Relaxed structures from a DFT study of As on Si's site next to a vacancy of O in SiO2 (P3221)

They can include metastable forms and reference structures, such as a clean host or a free molecule. Learned potentials proposed many of the starting structures, and made any amorphous part.

A periodic cell (AsO95Si47, net moment 1 μB), relaxed in HSEsol:
143
Lattice="-12.3311 4.2716 0 -2.4662 -12.8149 0 7.3987 4.2716 10.8366" pbc="T T T"
Si -8.501 -6.336 0.044
Si -11.004 -2.018 0.005
Si -6.102 -2.02 0.007
O -4.626 -10.336 0.64
O -11.813 -6.399 0.563
O -7.023 -6.07 0.622
O -2.156 -6.094 0.576
O -9.57 -1.763 0.675
O -4.659 -1.763 0.66
O -12.047 2.503 0.654
O -7.128 2.528 0.656
O -2.112 -10.985 1.13
O -12.041 -2.491 1.143
O -2.186 -2.492 1.121
O -9.582 1.761 1.134
O -4.654 1.781 1.135
O -4.588 -6.765 1.199
O -7.116 -2.517 1.154
O -9.394 -6.846 1.283
Si -3.576 -10.778 1.779
Si -10.894 -6.67 1.842
Si -6.05 -6.522 1.823
Si -1.165 -6.512 1.774
Si -8.554 -2.257 1.821
Si -3.619 -2.232 1.794
Si -11.02 2.026 1.796
Si -6.097 2.042 1.795
O -6.56 -7.881 2.506
O -1.671 -7.877 2.455
O -9.088 -3.617 2.485
O -4.126 -3.593 2.476
O 0.792 -3.612 2.462
O -6.614 0.679 2.469
O -1.599 0.663 2.459
O -11.382 -7.995 2.599
O -3.533 -9.64 2.919
O -10.937 -5.441 2.883
O -5.991 -5.368 2.942
O -1.119 -5.35 2.88
O -3.496 -1.089 2.917
O 1.415 -1.117 2.936
O -5.981 3.17 2.934
O -8.447 -1.123 2.953
Si -7.516 -8.535 3.624
Si -2.6 -8.528 3.602
Si -10.048 -4.302 3.58
Si -0.162 -4.264 3.579
Si -5.055 -4.248 3.612
Si -7.526 0.013 3.613
Si -2.552 0.022 3.588
Si -9.981 4.244 3.654
O -11.062 -3.22 4.203
O -3.493 1.142 4.248
O -8.451 -7.412 4.287
O -3.528 -7.409 4.283
O -5.99 -3.131 4.287
O -1.077 -3.141 4.269
O -8.476 1.118 4.291
O 1.414 1.133 4.252
O -1.672 -9.191 4.736
O 0.745 -4.969 4.702
O -9.133 -4.929 4.748
O -4.117 -4.902 4.743
O -6.58 -0.626 4.748
O -1.642 -0.635 4.741
O -4.15 3.611 4.78
O -9.15 3.584 4.861
Si 1.24 -6.354 5.34
Si -8.583 -6.281 5.421
Si -3.634 -6.274 5.42
Si -6.093 -1.999 5.425
Si -1.153 -2.01 5.41
Si -3.641 2.23 5.423
Si 1.295 2.252 5.403
Si -8.586 2.212 5.464
O -9.603 -1.903 5.907
O -7.154 -5.999 6.095
O -2.198 -6.044 6.099
O -4.661 -1.764 6.109
O 0.294 -1.784 6.069
O -7.145 2.472 6.116
O -2.223 2.464 6.136
O 2.729 2.493 6.083
O 0.265 -6.79 6.542
O -4.682 -6.731 6.549
O -4.685 1.701 6.53
O 0.261 1.77 6.538
O 2.738 -2.577 6.606
O -7.139 -2.468 6.553
O -2.183 -2.476 6.553
O -7.137 6.028 6.557
Si -8.625 -2.269 7.125
Si -6.114 -6.473 7.23
Si -1.167 -6.545 7.228
Si 1.292 -2.273 7.234
Si -3.618 -2.247 7.235
Si -6.1 1.982 7.234
Si -1.161 2.001 7.25
Si 3.755 2.009 7.223
O -1.667 -7.921 7.885
O 3.242 -7.886 7.862
O -4.105 -3.617 7.91
O 0.75 -3.63 7.889
O -6.629 0.627 7.932
O 3.251 0.643 7.898
O -4.135 4.962 7.894
O -1.614 0.629 7.955
O 3.645 -5.304 8.158
O -1.062 -5.435 8.386
O -6.019 -5.335 8.361
O -3.516 -1.119 8.379
O 1.389 -1.131 8.363
O -5.955 3.128 8.351
O -1.068 3.145 8.377
O 3.857 3.144 8.357
Si 2.333 -8.549 9.012
Si -0.14 -4.298 9.044
Si -5.09 -4.209 9.044
Si -7.69 -0.05 8.957
Si 2.318 -0.006 9.034
Si -5.045 4.267 9.021
Si -0.138 4.275 9.037
Si -2.563 -0.03 9.075
O -6.047 -3.033 9.609
O 1.401 -7.439 9.7
O -1.074 -3.189 9.732
O 3.772 -3.169 9.685
O -3.508 1.09 9.734
O 1.389 1.123 9.7
O -5.994 5.365 9.705
O -1.057 5.425 9.68
O -4.1 3.612 10.148
O 5.749 3.61 10.131
O -4.196 -4.9 10.193
O 0.824 -4.93 10.166
O -1.673 -0.707 10.234
O 3.246 -0.657 10.178
O 0.777 3.623 10.19
As -5.999 -1.691 10.749
Si 1.319 -6.302 10.834
Si 3.763 -2.031 10.826
Si 6.247 2.249 10.82
Si -1.174 6.549 10.828

A periodic cell (AsO95Si47, charge -1), relaxed in HSEsol:
143
Lattice="-12.3311 4.2716 0 -2.4662 -12.8149 0 7.3987 4.2716 10.8366" pbc="T T T"
Si -10.98 -2.008 0.004
Si -6.082 -2.045 0.021
Si -8.516 -6.361 0.102
O -6.995 -6.116 0.589
O -2.134 -6.116 0.577
O -7.142 2.565 0.65
O -4.708 -10.276 0.68
O -11.833 -6.855 0.663
O -9.541 -1.757 0.667
O -4.639 -1.762 0.664
O -12.029 2.525 0.672
O -2.155 -10.8 1.006
O -2.16 -2.489 1.113
O -9.569 1.749 1.107
O -4.703 1.723 1.103
O -4.562 -6.78 1.221
O -12.009 -2.457 1.157
O -7.099 -2.503 1.183
O -9.319 -6.821 1.408
Si -3.565 -10.699 1.732
Si -6.031 -6.528 1.814
Si -1.141 -6.495 1.779
Si -8.551 -2.257 1.832
Si -3.585 -2.216 1.79
Si -6.122 2.046 1.783
Si -10.978 2.067 1.801
Si -10.88 -6.76 1.886
O -1.549 0.721 2.428
O -6.538 -7.865 2.544
O -1.64 -7.829 2.516
O -9.096 -3.611 2.49
O -4.092 -3.57 2.481
O 0.833 -3.555 2.501
O -6.671 0.698 2.463
O -10.997 -5.403 2.793
O -1.099 -5.295 2.847
O -3.533 -9.598 2.916
O -5.982 -5.337 2.9
O -3.441 -1.055 2.889
O 1.521 -1.057 2.907
O -5.946 3.16 2.924
O -8.678 4.823 2.909
O -8.465 -1.125 2.968
Si -10.097 -4.319 3.54
Si -7.502 -8.544 3.638
Si -2.595 -8.51 3.618
Si -5.045 -4.232 3.591
Si -0.144 -4.234 3.578
Si -7.551 0.018 3.623
Si -2.496 0.065 3.551
Si -9.903 4.241 3.751
O -11.083 -3.223 4.198
O -3.464 1.147 4.236
O -8.444 -7.446 4.32
O -3.541 -7.409 4.311
O -5.974 -3.11 4.261
O -1.071 -3.122 4.266
O -8.503 1.107 4.319
O 1.444 1.129 4.284
O -9.195 -4.973 4.708
O 0.74 -4.969 4.7
O -4.118 -4.893 4.725
O -6.58 -0.617 4.738
O -1.584 -0.6 4.702
O -1.686 -9.195 4.757
O -4.15 3.588 4.799
O -9.241 3.513 5.023
Si 1.232 -6.358 5.337
Si -8.614 -6.29 5.416
Si -3.652 -6.258 5.427
Si -6.1 -1.994 5.415
Si -1.143 -1.979 5.395
Si -3.661 2.197 5.438
Si 1.29 2.25 5.421
Si -8.63 2.133 5.554
O -9.617 -1.912 5.907
O -7.191 -5.969 6.09
O -2.214 -6.038 6.106
O 0.297 -1.781 6.074
O -4.677 -1.748 6.114
O 2.708 2.508 6.13
O -7.197 2.371 6.22
O -2.256 2.422 6.182
O 0.247 -6.774 6.543
O -7.159 -2.497 6.506
O -2.193 -2.424 6.523
O -4.721 1.643 6.512
O 0.245 1.754 6.542
O -4.713 -6.681 6.553
O -7.158 6.022 6.565
O 2.683 -2.714 6.654
Si -8.625 -2.263 7.126
Si -1.188 -6.556 7.228
Si -6.145 -6.411 7.234
Si -3.624 -2.234 7.229
Si 3.745 2.005 7.25
Si 1.254 -2.311 7.257
Si -6.105 1.892 7.307
Si -1.168 1.968 7.27
O 3.234 -7.901 7.838
O -1.672 -7.953 7.859
O -4.071 -3.627 7.877
O 0.625 -3.626 7.912
O 3.245 0.639 7.925
O -4.136 5.013 7.903
O -1.583 0.592 7.991
O 3.674 -5.308 8.143
O -6.563 0.563 8.065
O -6.065 -5.247 8.333
O -5.905 3.113 8.346
O -1.123 -5.471 8.413
O 1.388 -1.153 8.363
O -3.51 -1.12 8.384
O -1.069 3.118 8.39
O 3.865 3.133 8.388
Si 2.352 -8.548 9.011
Si -5.097 -4.141 9.028
Si -0.121 4.243 9.031
Si -5.022 4.268 9.016
Si -0.23 -4.314 9.078
Si -7.595 -0.237 9.111
Si -2.557 -0.052 9.105
Si 2.331 -0.053 9.053
O -6.003 -2.91 9.512
O 1.422 -7.436 9.699
O 3.815 -3.279 9.734
O -3.483 1.099 9.737
O -5.97 5.357 9.72
O -1.019 5.391 9.688
O -1.162 -3.223 9.792
O 1.407 1.059 9.756
O -4.22 -4.951 10.111
O -4.06 3.623 10.136
O 5.776 3.612 10.125
O 0.752 -4.945 10.177
O 3.275 -0.736 10.156
O 0.812 3.581 10.161
O -1.69 -0.733 10.278
As -5.941 -1.521 10.662
Si 1.281 -6.308 10.835
Si 3.791 -2.111 10.818
Si 6.278 2.257 10.819
Si -1.173 6.55 10.796
